Relaxed structures: F-43m CdS(110) on P-4m2 InGaP2(100) [zincblende (110)]

1 cell of CdS(110) on 1 of InGaP2(100), with [1-10] along [010]; the film is strained by −2.6% and −3.9% in the plane and +3.5% along its normal. The learned potential PET-MAD placed the film on the substrate, for up to three pairs of terminations. DFT then relaxed up to 6 Å on each side of the interface, with the rest of the substrate held and the rest of the film rigid, and the same atoms of each slab alone.

The strained slab of F-43m CdS(110) alone (11 Cd and 11 S atoms), relaxed in r2SCAN+rVV10:
22
Lattice="3.9847 0 0 0 5.7092 0 0 0 35.84" pbc="T T F"
S 1.974 3.869 7.028
Cd 3.966 5.104 7.715
Cd 1.973 2.682 9.227
S 3.965 1.156 9.429
S 1.973 3.962 11.452
Cd 3.965 5.491 11.541
S 3.965 1.156 13.629
Cd 1.973 2.685 13.631
S 1.973 4.011 15.774
Cd 3.965 5.54 15.776
S 3.965 1.156 17.919
Cd 1.973 2.685 17.921
S 1.973 4.011 20.064
Cd 3.965 5.54 20.065
S 3.965 1.156 22.209
Cd 1.973 2.685 22.21
Cd 3.965 5.491 24.297
S 1.973 3.962 24.389
S 3.966 1.156 26.41
Cd 1.974 2.681 26.614
Cd 3.966 5.104 28.125
S 1.974 3.869 28.812

The interface (11 Cd, 6 Ga, 6 In, 12 P and 11 S atoms), relaxed in r2SCAN+rVV10:
46
Lattice="3.9847 0 0 0 5.7092 0 0 0 60.48" pbc="T T F"
P 3.98 1.449 7.302
Ga 1.989 2.497 7.996
In 0.002 0.016 9.439
P 1.992 4.179 9.614
P 0.002 1.523 11.523
Ga 1.995 2.837 11.587
In 0 0 13.546
P 1.992 4.161 13.546
P 0 1.548 15.538
Ga 1.992 2.855 15.538
In 0 0 17.53
P 1.992 4.161 17.53
P 0 1.548 19.523
Ga 1.992 2.855 19.523
In 0 0 21.515
P 1.992 4.161 21.515
P 0 1.548 23.507
Ga 1.992 2.855 23.507
In 3.982 0.011 25.516
P 1.99 4.171 25.478
P 3.981 1.568 27.52
Ga 1.988 2.872 27.457
P 1.987 4.149 29.427
In 3.979 5.647 29.446
Cd 1.983 2.744 31.501
S 3.976 1.169 31.647
S 1.978 3.954 33.73
Cd 3.97 5.475 33.752
S 3.965 1.109 35.879
Cd 1.973 2.635 35.868
S 1.97 3.959 38.011
Cd 3.963 5.489 38.012
S 3.962 1.105 40.155
Cd 1.971 2.634 40.157
S 1.97 3.959 42.3
Cd 3.963 5.489 42.302
S 3.962 1.105 44.445
Cd 1.971 2.634 44.447
S 1.97 3.959 46.59
Cd 3.963 5.489 46.592
Cd 1.971 2.586 48.678
S 3.963 1.056 48.771
S 1.971 3.959 50.791
Cd 3.963 5.484 50.995
Cd 1.971 2.198 52.506
S 3.964 0.963 53.193
